Relaxed crystal structures

Nb2WB2 (Cmmm), relaxed in r2SCAN:
{"group": "Cmmm", "cell": {"a": 3.178, "b": 11.833, "c": 3.275}, "sites": [["W", "2a", 0, 0, 0], ["Nb", "4j", 0, 0.3603, 0.5], ["B", "4i", 0, 0.207, 0]]}
